Relaxed structures from a DFT study of 3-hexyne adsorbed on hydroxylated anatase TiO2(001), with 4.7 terminal OH per nm²

They can include metastable forms and reference structures, such as a clean host or a free molecule. Learned potentials proposed many of the starting structures, and made any amorphous part.

A slab (C6H22O78Ti36), relaxed in r2SCAN+rVV10 with the first 63 atoms held:
142
Lattice="11.3252 0 0 0 11.3252 0 0 0 36" pbc="T T F"
H 8.209 0.358 5
H 1.219 0.565 5.51
H 5.074 3.08 5.616
O 7.602 0.597 5.709
H 11.316 2.146 5.725
O 0.296 0.587 5.818
O 3.492 0.589 5.821
H 3.692 1.567 5.768
H 7.426 2.144 5.76
O 11.254 3.138 5.788
O 4.137 3.077 5.883
O 7.269 3.125 5.881
O 0.017 5.879 6.621
O 3.733 5.895 6.627
O 7.56 5.909 6.598
O 11.28 9.149 6.622
O 3.805 9.166 6.598
O 7.571 9.197 6.658
Ti 11.31 4.165 7.205
Ti 3.755 10.856 7.22
Ti 7.536 10.867 7.233
Ti 3.772 4.221 7.28
Ti 7.527 4.213 7.252
Ti 11.322 10.812 7.269
Ti -0.001 7.499 7.414
Ti 3.772 7.538 7.405
Ti 7.549 7.511 7.417
O 9.453 11.131 7.65
O 5.666 11.151 7.643
O 1.909 3.917 7.657
O 9.411 4.004 7.693
O 5.644 4.198 7.778
O 5.663 7.532 7.775
O 9.434 7.519 7.785
O 1.884 7.566 7.78
O 1.871 10.9 7.752
O 3.765 3.738 9.233
O 7.541 3.722 9.218
O 11.323 3.737 9.187
O 7.551 11.246 9.197
O 11.315 11.25 9.237
O 3.781 11.277 9.204
O 3.774 7.502 9.328
O 7.546 7.479 9.333
O 11.324 7.494 9.337
Ti 1.874 3.714 9.639
Ti 9.431 3.734 9.633
Ti 5.655 11.305 9.639
Ti 9.438 11.298 9.65
Ti 5.659 3.75 9.663
Ti 1.887 7.501 9.727
Ti 5.658 7.518 9.728
Ti 9.437 7.51 9.728
Ti 1.89 11.271 9.658
O 1.877 1.839 10.058
O 5.665 1.846 10.059
O 9.434 1.844 10.06
O 1.883 5.615 10.093
O 5.657 5.631 10.125
O 9.435 5.617 10.103
O 1.894 9.389 10.119
O 5.66 9.404 10.093
O 9.427 9.398 10.096
O 5.647 11.286 11.605
O 9.441 11.295 11.637
O 1.874 3.723 11.673
O 5.669 3.724 11.694
O 9.425 3.726 11.679
O 1.884 7.511 11.672
O 5.659 7.517 11.699
O 9.428 7.509 11.687
O 1.882 11.292 11.654
Ti 1.883 9.412 12.04
Ti 5.656 9.41 12.031
Ti 9.429 9.415 12.029
Ti 5.655 1.83 12.078
Ti 1.886 1.857 12.106
Ti 9.432 1.867 12.095
Ti 1.877 5.609 12.098
Ti 5.667 5.589 12.126
Ti 9.432 5.603 12.127
O 3.769 9.411 12.437
O 7.543 9.412 12.425
O 11.32 9.385 12.428
O 3.769 1.846 12.526
O 7.55 1.812 12.507
O 11.314 1.825 12.545
O 3.776 5.618 12.533
O 11.32 5.597 12.545
O 7.539 5.62 12.579
O 5.668 1.425 13.974
O 1.892 6.022 13.998
O 1.879 9.42 13.994
O 9.432 9.425 13.976
O 5.658 9.469 13.982
O 1.892 1.667 14.072
O 9.408 1.696 14.087
O 5.63 5.786 14.118
O 9.45 5.874 14.069
Ti 7.543 9.401 14.348
Ti 11.315 9.403 14.344
Ti 3.769 9.425 14.357
Ti 3.789 1.405 14.503
Ti 7.542 1.38 14.474
Ti 11.322 1.43 14.514
Ti 0.006 6.088 14.518
Ti 3.769 6.095 14.483
Ti 7.556 6.055 14.561
O 3.803 7.774 15.123
O 7.525 7.773 15.13
O 7.592 11.049 15.149
O 11.311 11.089 15.107
O 11.307 7.793 15.152
O 3.735 11.052 15.17
O 4.056 2.478 15.898
O 7.174 2.499 15.893
O 0.217 5.02 15.911
O 3.425 4.962 15.904
O 0.001 2.477 16.006
H 3.845 3.456 15.962
H 0.094 4.032 16.025
H 7.539 4.056 16.047
O 7.616 5.046 15.998
H 6.227 2.508 16.126
H 2.49 4.969 16.174
H 11.276 2.01 16.879
H 1.38 9.75 17.091
H 2.223 0.785 17.329
H 8.61 1.033 17.768
H 9.398 3.424 17.771
H 2.977 9.805 17.85
C 1.927 10.07 17.979
C 1.788 0.256 18.184
C 0.407 0.683 18.36
C 10.573 1.006 18.482
C 9.185 1.427 18.613
C 9.025 2.95 18.679
H 7.972 3.213 18.783
H 1.53 9.52 18.832
H 2.373 0.567 19.056
H 8.763 0.967 19.512
H 9.572 3.361 19.528

A slab (C6H22O78Ti36), relaxed in r2SCAN+rVV10 with the first 63 atoms held:
142
Lattice="11.3252 0 0 0 11.3252 0 0 0 36" pbc="T T F"
H 8.209 0.358 5
H 1.219 0.565 5.51
H 5.074 3.08 5.616
O 7.602 0.597 5.709
H 11.316 2.146 5.725
O 0.296 0.587 5.818
O 3.492 0.589 5.821
H 3.692 1.567 5.768
H 7.426 2.144 5.76
O 11.254 3.138 5.788
O 4.137 3.077 5.883
O 7.269 3.125 5.881
O 0.017 5.879 6.621
O 3.733 5.895 6.627
O 7.56 5.909 6.598
O 11.28 9.149 6.622
O 3.805 9.166 6.598
O 7.571 9.197 6.658
Ti 11.31 4.165 7.205
Ti 3.755 10.856 7.22
Ti 7.536 10.867 7.233
Ti 3.772 4.221 7.28
Ti 7.527 4.213 7.252
Ti 11.322 10.812 7.269
Ti -0.001 7.499 7.414
Ti 3.772 7.538 7.405
Ti 7.549 7.511 7.417
O 9.453 11.131 7.65
O 5.666 11.151 7.643
O 1.909 3.917 7.657
O 9.411 4.004 7.693
O 5.644 4.198 7.778
O 5.663 7.532 7.775
O 9.434 7.519 7.785
O 1.884 7.566 7.78
O 1.871 10.9 7.752
O 3.765 3.738 9.233
O 7.541 3.722 9.218
O 11.323 3.737 9.187
O 7.551 11.246 9.197
O 11.315 11.25 9.237
O 3.781 11.277 9.204
O 3.774 7.502 9.328
O 7.546 7.479 9.333
O 11.324 7.494 9.337
Ti 1.874 3.714 9.639
Ti 9.431 3.734 9.633
Ti 5.655 11.305 9.639
Ti 9.438 11.298 9.65
Ti 5.659 3.75 9.663
Ti 1.887 7.501 9.727
Ti 5.658 7.518 9.728
Ti 9.437 7.51 9.728
Ti 1.89 11.271 9.658
O 1.877 1.839 10.058
O 5.665 1.846 10.059
O 9.434 1.844 10.06
O 1.883 5.615 10.093
O 5.657 5.631 10.125
O 9.435 5.617 10.103
O 1.894 9.389 10.119
O 5.66 9.404 10.093
O 9.427 9.398 10.096
O 5.648 11.287 11.607
O 9.442 11.295 11.637
O 1.874 3.722 11.673
O 5.669 3.724 11.693
O 9.425 3.726 11.679
O 1.884 7.511 11.672
O 5.657 7.517 11.698
O 9.43 7.508 11.687
O 1.881 11.292 11.654
Ti 1.883 9.412 12.039
Ti 5.654 9.41 12.03
Ti 9.431 9.415 12.028
Ti 5.656 1.831 12.08
Ti 1.885 1.857 12.108
Ti 9.434 1.866 12.095
Ti 1.877 5.609 12.097
Ti 5.666 5.59 12.126
Ti 9.432 5.602 12.127
O 3.768 9.411 12.436
O 7.543 9.406 12.421
O 11.32 9.384 12.429
O 3.769 1.843 12.527
O 7.552 1.811 12.509
O 11.314 1.825 12.548
O 3.775 5.616 12.532
O 11.321 5.596 12.544
O 7.539 5.62 12.578
O 5.67 1.448 13.983
O 1.892 6.029 13.995
O 1.879 9.422 13.995
O 9.432 9.425 13.975
O 5.658 9.464 13.98
O 1.891 1.666 14.074
O 9.41 1.698 14.089
O 5.63 5.788 14.117
O 9.45 5.873 14.068
Ti 7.542 9.395 14.342
Ti 11.315 9.403 14.345
Ti 3.769 9.425 14.356
Ti 3.789 1.407 14.506
Ti 7.545 1.382 14.477
Ti 11.322 1.43 14.521
Ti 0.007 6.088 14.515
Ti 3.769 6.096 14.483
Ti 7.556 6.052 14.56
O 3.804 7.775 15.124
O 7.527 7.771 15.131
O 7.586 11.046 15.135
O 11.31 11.088 15.112
O 11.306 7.793 15.152
O 3.741 11.053 15.168
O 4.038 2.472 15.91
O 7.203 2.487 15.916
O 0.225 5.017 15.904
O 3.42 4.962 15.9
O -0.001 2.473 16.016
H 3.838 3.452 15.969
H 0.092 4.031 16.026
H 7.549 4.049 16.043
O 7.613 5.039 15.992
H 6.262 2.489 16.171
H 2.483 4.967 16.165
H 0.01 2.016 16.893
H 1.434 9.816 17.077
H 2.349 0.818 17.346
H 8.494 11.21 17.563
H 3.043 9.804 17.814
H 9.091 2.28 18.04
C 2.004 10.099 17.963
C 1.915 0.285 18.2
C 0.551 0.746 18.414
C 8.382 0.308 18.561
C 10.733 1.105 18.584
H 7.349 0.639 18.675
C 9.339 1.489 18.756
H 1.602 9.545 18.811
H 2.524 0.562 19.065
H 8.581 10.85 19.292
H 9.207 1.924 19.751

A slab (C6H22O78Ti36), relaxed in r2SCAN+rVV10 with the first 63 atoms held:
142
Lattice="11.3252 0 0 0 11.3252 0 0 0 36" pbc="T T F"
H 8.209 0.358 5
H 1.219 0.565 5.51
H 5.074 3.08 5.616
O 7.602 0.597 5.709
H 11.316 2.146 5.725
O 0.296 0.587 5.818
O 3.492 0.589 5.821
H 3.692 1.567 5.768
H 7.426 2.144 5.76
O 11.254 3.138 5.788
O 4.137 3.077 5.883
O 7.269 3.125 5.881
O 0.017 5.879 6.621
O 3.733 5.895 6.627
O 7.56 5.909 6.598
O 11.28 9.149 6.622
O 3.805 9.166 6.598
O 7.571 9.197 6.658
Ti 11.31 4.165 7.205
Ti 3.755 10.856 7.22
Ti 7.536 10.867 7.233
Ti 3.772 4.221 7.28
Ti 7.527 4.213 7.252
Ti 11.322 10.812 7.269
Ti -0.001 7.499 7.414
Ti 3.772 7.538 7.405
Ti 7.549 7.511 7.417
O 9.453 11.131 7.65
O 5.666 11.151 7.643
O 1.909 3.917 7.657
O 9.411 4.004 7.693
O 5.644 4.198 7.778
O 5.663 7.532 7.775
O 9.434 7.519 7.785
O 1.884 7.566 7.78
O 1.871 10.9 7.752
O 3.765 3.738 9.233
O 7.541 3.722 9.218
O 11.323 3.737 9.187
O 7.551 11.246 9.197
O 11.315 11.25 9.237
O 3.781 11.277 9.204
O 3.774 7.502 9.328
O 7.546 7.479 9.333
O 11.324 7.494 9.337
Ti 1.874 3.714 9.639
Ti 9.431 3.734 9.633
Ti 5.655 11.305 9.639
Ti 9.438 11.298 9.65
Ti 5.659 3.75 9.663
Ti 1.887 7.501 9.727
Ti 5.658 7.518 9.728
Ti 9.437 7.51 9.728
Ti 1.89 11.271 9.658
O 1.877 1.839 10.058
O 5.665 1.846 10.059
O 9.434 1.844 10.06
O 1.883 5.615 10.093
O 5.657 5.631 10.125
O 9.435 5.617 10.103
O 1.894 9.389 10.119
O 5.66 9.404 10.093
O 9.427 9.398 10.096
O 5.65 11.285 11.599
O 9.44 11.296 11.638
O 1.871 3.723 11.671
O 5.667 3.723 11.695
O 9.43 3.725 11.68
O 1.889 7.511 11.672
O 5.658 7.517 11.699
O 9.426 7.509 11.687
O 1.881 11.294 11.657
Ti 1.886 9.413 12.039
Ti 5.657 9.408 12.03
Ti 9.429 9.415 12.03
Ti 5.654 1.825 12.077
Ti 1.883 1.863 12.105
Ti 9.435 1.865 12.101
Ti 1.879 5.612 12.098
Ti 5.667 5.587 12.126
Ti 9.431 5.601 12.127
O 3.771 9.419 12.436
O 7.543 9.415 12.425
O 11.321 9.381 12.424
O 3.765 1.849 12.528
O 7.552 1.824 12.513
O 11.317 1.821 12.549
O 3.776 5.617 12.533
O 11.321 5.6 12.544
O 7.539 5.622 12.576
O 5.664 1.373 13.955
O 1.892 6.023 13.998
O 1.88 9.406 13.991
O 9.433 9.425 13.976
O 5.659 9.467 13.982
O 1.89 1.702 14.088
O 9.413 1.686 14.093
O 5.632 5.789 14.117
O 9.448 5.87 14.069
Ti 7.543 9.409 14.349
Ti 11.32 9.394 14.339
Ti 3.772 9.428 14.357
Ti 0.008 1.427 14.521
Ti 3.792 1.407 14.502
Ti 7.537 1.387 14.473
Ti 0.006 6.083 14.515
Ti 3.77 6.096 14.485
Ti 7.555 6.065 14.559
O 3.806 7.773 15.121
O 7.532 7.781 15.136
O 11.313 11.077 15.099
O 11.299 7.785 15.154
O 3.723 11.053 15.166
O 7.591 11.052 15.152
O 7.104 2.545 15.832
O 4.133 2.507 15.861
H 3.878 3.474 15.945
O 0.219 5.005 15.904
O 3.426 4.965 15.907
H 6.146 2.548 16.037
O 11.296 2.461 16.027
H 0.1 4.014 16.005
H 7.485 4.07 16.017
O 7.609 5.06 16.001
H 2.493 4.963 16.182
H 10.744 2.148 16.784
H 9.587 10.682 16.87
H 9.374 4.18 17.607
H 7.286 10.695 17.876
C 9.442 10.896 17.932
C 9.454 1.013 18.125
H 8.147 9.185 18.22
C 9.396 2.207 18.313
C 8.132 10.26 18.408
H 7.09 3.661 18.531
H 10.292 10.449 18.458
C 9.258 3.637 18.551
C 7.905 3.991 19.175
H 10.072 3.976 19.201
H 7.823 5.07 19.302
H 7.985 10.424 19.476
H 7.789 3.511 20.147

A slab (C6H22O78Ti36), relaxed in r2SCAN+rVV10 with the first 63 atoms held:
142
Lattice="11.3252 0 0 0 11.3252 0 0 0 36" pbc="T T F"
H 8.209 0.358 5
H 1.219 0.565 5.51
H 5.074 3.08 5.616
O 7.602 0.597 5.709
H 11.316 2.146 5.725
O 0.296 0.587 5.818
O 3.492 0.589 5.821
H 3.692 1.567 5.768
H 7.426 2.144 5.76
O 11.254 3.138 5.788
O 4.137 3.077 5.883
O 7.269 3.125 5.881
O 0.017 5.879 6.621
O 3.733 5.895 6.627
O 7.56 5.909 6.598
O 11.28 9.149 6.622
O 3.805 9.166 6.598
O 7.571 9.197 6.658
Ti 11.31 4.165 7.205
Ti 3.755 10.856 7.22
Ti 7.536 10.867 7.233
Ti 3.772 4.221 7.28
Ti 7.527 4.213 7.252
Ti 11.322 10.812 7.269
Ti -0.001 7.499 7.414
Ti 3.772 7.538 7.405
Ti 7.549 7.511 7.417
O 9.453 11.131 7.65
O 5.666 11.151 7.643
O 1.909 3.917 7.657
O 9.411 4.004 7.693
O 5.644 4.198 7.778
O 5.663 7.532 7.775
O 9.434 7.519 7.785
O 1.884 7.566 7.78
O 1.871 10.9 7.752
O 3.765 3.738 9.233
O 7.541 3.722 9.218
O 11.323 3.737 9.187
O 7.551 11.246 9.197
O 11.315 11.25 9.237
O 3.781 11.277 9.204
O 3.774 7.502 9.328
O 7.546 7.479 9.333
O 11.324 7.494 9.337
Ti 1.874 3.714 9.639
Ti 9.431 3.734 9.633
Ti 5.655 11.305 9.639
Ti 9.438 11.298 9.65
Ti 5.659 3.75 9.663
Ti 1.887 7.501 9.727
Ti 5.658 7.518 9.728
Ti 9.437 7.51 9.728
Ti 1.89 11.271 9.658
O 1.877 1.839 10.058
O 5.665 1.846 10.059
O 9.434 1.844 10.06
O 1.883 5.615 10.093
O 5.657 5.631 10.125
O 9.435 5.617 10.103
O 1.894 9.389 10.119
O 5.66 9.404 10.093
O 9.427 9.398 10.096
O 5.649 11.285 11.601
O 9.44 11.296 11.638
O 1.872 3.723 11.672
O 5.668 3.723 11.695
O 9.428 3.726 11.68
O 1.887 7.51 11.672
O 5.657 7.517 11.699
O 9.426 7.509 11.687
O 1.882 11.294 11.656
Ti 1.885 9.413 12.039
Ti 5.655 9.408 12.03
Ti 9.428 9.415 12.029
Ti 5.656 1.825 12.079
Ti 1.887 1.862 12.104
Ti 9.434 1.866 12.099
Ti 1.878 5.612 12.098
Ti 5.666 5.587 12.126
Ti 9.43 5.602 12.126
O 3.769 9.418 12.436
O 7.542 9.415 12.424
O 11.32 9.382 12.425
O 3.768 1.848 12.528
O 7.552 1.82 12.514
O 11.317 1.823 12.545
O 3.775 5.617 12.533
O 11.32 5.6 12.544
O 7.539 5.622 12.577
O 5.667 1.384 13.962
O 1.891 6.022 13.999
O 1.878 9.408 13.992
O 9.432 9.419 13.976
O 5.658 9.468 13.982
O 1.891 1.693 14.082
O 9.414 1.691 14.093
O 5.631 5.788 14.117
O 9.448 5.872 14.069
Ti 7.541 9.406 14.347
Ti 11.318 9.395 14.339
Ti 3.771 9.427 14.357
Ti 0.008 1.429 14.513
Ti 3.793 1.405 14.505
Ti 7.541 1.383 14.478
Ti 0.005 6.086 14.516
Ti 3.769 6.095 14.484
Ti 7.554 6.062 14.559
O 3.805 7.773 15.121
O 7.529 7.778 15.135
O 11.305 11.08 15.094
O 11.3 7.787 15.158
O 7.597 11.047 15.153
O 3.723 11.051 15.167
O 4.11 2.498 15.871
O 7.13 2.533 15.851
O 0.216 5.011 15.908
O 3.424 4.964 15.907
O 11.319 2.466 16.017
H 3.87 3.469 15.951
H 0.105 4.017 15.999
H 7.49 4.062 16.02
O 7.607 5.053 15.998
H 6.18 2.525 16.085
H 2.49 4.962 16.177
H 10.793 2.142 16.789
H 9.457 10.645 16.972
H 9.305 4.143 17.597
H 0.556 10.821 17.686
C 9.735 10.892 18.002
H 11.161 9.268 18.132
C 9.629 1.007 18.18
C 9.533 2.201 18.347
C 11.13 10.344 18.315
C 9.441 3.638 18.559
H 8.99 10.408 18.641
H 0.248 4.03 18.694
H 8.534 3.85 19.135
C 10.668 4.213 19.274
H 10.558 5.29 19.397
H 0.069 10.525 19.357
H 10.794 3.757 20.256
